Relaxed structures from a DFT study of these cases:
- Al in place of one Sc atom in the top plane of the Sc-terminated ScSi(010) surface; axes c < a < b
- Al in place of one Sc atom 2.6 Å below the Sc-terminated ScSi(010) surface; axes c < a < b
- Al in place of one Sc atom 4.8 Å below the Sc-terminated ScSi(010) surface; axes c < a < b

They can include metastable forms, forms that only their symmetry keeps from distorting, and reference structures, such as a clean host or a free molecule. Many lattices were held, and may come from another functional. Learned potentials proposed many of the starting structures, and made any amorphous part.

A slab (24 Sc and 24 Si atoms), relaxed in rev-vdW-DF2 with the first 16 atoms held:
48
Lattice="7.9506 0 0 -3.9753 7.3165 0 0 0 26.1" pbc="T T F"
Sc 1.988 2.744 5.5
Sc 5.963 2.744 5.5
Sc -1.988 6.402 5.5
Sc 1.988 6.402 5.5
Si 0 0.915 6.062
Si 3.975 0.915 6.062
Si 0 4.573 6.062
Si 3.975 4.573 6.062
Si 0 2.744 7.682
Si 3.975 2.744 7.682
Si 0 6.402 7.682
Si 3.975 6.402 7.682
Sc 1.988 0.915 8.244
Sc 5.963 0.915 8.244
Sc -1.988 4.573 8.244
Sc 1.988 4.573 8.244
Sc -0.002 2.743 10.428
Sc 3.973 2.743 10.428
Sc -0.002 6.402 10.428
Sc 3.973 6.402 10.428
Si 1.986 0.914 10.998
Si 5.961 0.914 10.998
Si -1.99 4.572 10.998
Si 1.985 4.572 10.998
Si 1.985 2.744 12.608
Si 5.96 2.744 12.608
Si -1.991 6.402 12.609
Si 1.985 6.402 12.609
Sc -0.003 0.914 13.177
Sc 3.972 0.914 13.177
Sc -0.003 4.573 13.177
Sc 3.972 4.573 13.177
Sc 1.984 2.744 15.371
Sc 5.959 2.744 15.371
Sc -1.991 6.402 15.371
Sc 1.984 6.402 15.371
Si -0.004 0.915 15.923
Si 3.971 0.915 15.923
Si -0.004 4.574 15.922
Si 3.972 4.574 15.922
Si -0.004 2.744 17.602
Si 3.971 2.744 17.602
Si -0.004 6.403 17.602
Si 3.971 6.403 17.602
Sc 1.983 0.915 17.997
Sc 5.959 0.915 17.997
Sc -1.992 4.573 17.996
Sc 1.984 4.573 17.996

A slab (1 Al, 23 Sc and 24 Si atoms), relaxed in rev-vdW-DF2 with the first 16 atoms held:
48
Lattice="7.9506 0 0 -3.9753 7.3165 0 0 0 26.1" pbc="T T F"
Sc 1.988 2.744 5.5
Sc 5.963 2.744 5.5
Sc -1.988 6.402 5.5
Sc 1.988 6.402 5.5
Si 0 0.915 6.062
Si 3.975 0.915 6.062
Si 0 4.573 6.062
Si 3.975 4.573 6.062
Si 0 2.744 7.682
Si 3.975 2.744 7.682
Si 0 6.402 7.682
Si 3.975 6.402 7.682
Sc 1.988 0.915 8.244
Sc 5.963 0.915 8.244
Sc -1.988 4.573 8.244
Sc 1.988 4.573 8.244
Sc -0.001 2.746 10.429
Sc 3.973 2.746 10.429
Sc -0.002 6.4 10.429
Sc 3.974 6.4 10.429
Si 1.986 0.915 11.002
Si 5.961 0.915 10.998
Si -1.989 4.574 10.999
Si 1.986 4.573 10.999
Si 1.986 2.747 12.611
Si 5.961 2.746 12.606
Si -1.99 6.4 12.611
Si 1.986 6.4 12.606
Sc -0.002 0.915 13.178
Sc 3.974 0.915 13.178
Sc -0.002 4.573 13.18
Sc 3.973 4.573 13.18
Sc 1.985 2.721 15.38
Sc 5.961 2.756 15.364
Sc -1.99 6.425 15.38
Sc 1.986 6.39 15.364
Si -0.029 0.915 15.909
Si 4 0.914 15.908
Si -0.002 4.573 15.922
Si 3.973 4.574 15.922
Si -0.019 2.735 17.6
Si 3.99 2.735 17.599
Si 0.015 6.411 17.601
Si 3.957 6.412 17.601
Al 1.986 0.914 17.783
Sc 5.961 0.915 18.023
Sc 1.986 4.536 18.021
Sc -1.99 4.61 18.021

A slab (1 Al, 23 Sc and 24 Si atoms), relaxed in rev-vdW-DF2 with the first 16 atoms held:
48
Lattice="7.9506 0 0 -3.9753 7.3165 0 0 0 26.1" pbc="T T F"
Sc 1.988 2.744 5.5
Sc 5.963 2.744 5.5
Sc -1.988 6.402 5.5
Sc 1.988 6.402 5.5
Si 0 0.915 6.062
Si 3.975 0.915 6.062
Si 0 4.573 6.062
Si 3.975 4.573 6.062
Si 0 2.744 7.682
Si 3.975 2.744 7.682
Si 0 6.402 7.682
Si 3.975 6.402 7.682
Sc 1.988 0.915 8.244
Sc 5.963 0.915 8.244
Sc -1.988 4.573 8.244
Sc 1.988 4.573 8.244
Sc -0.001 2.743 10.432
Sc 3.972 2.743 10.432
Sc -0.002 6.401 10.438
Sc 3.973 6.401 10.438
Si 1.985 0.893 10.987
Si 5.961 0.917 10.996
Si -1.99 4.569 10.996
Si 1.985 4.592 10.986
Si 1.985 2.743 12.553
Si 5.96 2.743 12.602
Si -1.991 6.396 12.614
Si 1.984 6.405 12.614
Sc 0.006 0.927 13.186
Sc 3.963 0.927 13.185
Sc 0.007 4.558 13.186
Sc 3.962 4.558 13.186
Al 1.979 2.744 15.176
Sc 5.957 2.744 15.347
Sc -1.994 6.4 15.356
Sc 1.982 6.405 15.356
Si -0.005 0.938 15.919
Si 3.968 0.938 15.919
Si -0.006 4.551 15.92
Si 3.968 4.55 15.919
Si -0.027 2.743 17.636
Si 3.989 2.744 17.637
Si -0.006 6.403 17.586
Si 3.97 6.403 17.586
Sc 1.982 0.965 17.897
Sc 1.982 4.522 17.896
Sc 5.957 0.912 17.993
Sc -1.994 4.576 17.992

A slab (1 Al, 23 Sc and 24 Si atoms), relaxed in rev-vdW-DF2 with the first 16 atoms held:
48
Lattice="7.9506 0 0 -3.9753 7.3165 0 0 0 26.1" pbc="T T F"
Sc 1.988 2.744 5.5
Sc 5.963 2.744 5.5
Sc -1.988 6.402 5.5
Sc 1.988 6.402 5.5
Si 0 0.915 6.062
Si 3.975 0.915 6.062
Si 0 4.573 6.062
Si 3.975 4.573 6.062
Si 0 2.744 7.682
Si 3.975 2.744 7.682
Si 0 6.402 7.682
Si 3.975 6.402 7.682
Sc 1.988 0.915 8.244
Sc 5.963 0.915 8.244
Sc -1.988 4.573 8.244
Sc 1.988 4.573 8.244
Sc 3.973 2.749 10.424
Sc 3.973 6.396 10.424
Sc -0.002 2.78 10.459
Sc -0.002 6.364 10.459
Si 1.985 0.914 10.991
Si 5.961 0.914 10.991
Si -2.006 4.572 10.958
Si 2.001 4.572 10.958
Si 1.98 2.756 12.587
Si 5.964 2.756 12.588
Si -1.987 6.388 12.588
Si 1.98 6.388 12.587
Sc -0.003 0.915 13.164
Sc 3.972 0.913 13.163
Sc 3.972 4.572 13.17
Al -0.003 4.574 13.264
Sc 1.971 2.754 15.329
Sc 5.971 2.754 15.329
Sc -1.98 6.393 15.329
Sc 1.971 6.392 15.329
Si -0.005 0.912 15.891
Si 3.971 0.918 15.891
Si -0.005 4.574 15.913
Si 3.971 4.573 15.889
Si -0.004 2.731 17.577
Si 3.971 2.747 17.57
Si -0.004 6.416 17.577
Si 3.971 6.4 17.57
Sc -1.988 4.573 17.941
Sc 1.979 4.573 17.941
Sc 1.983 0.915 17.956
Sc 5.958 0.915 17.956
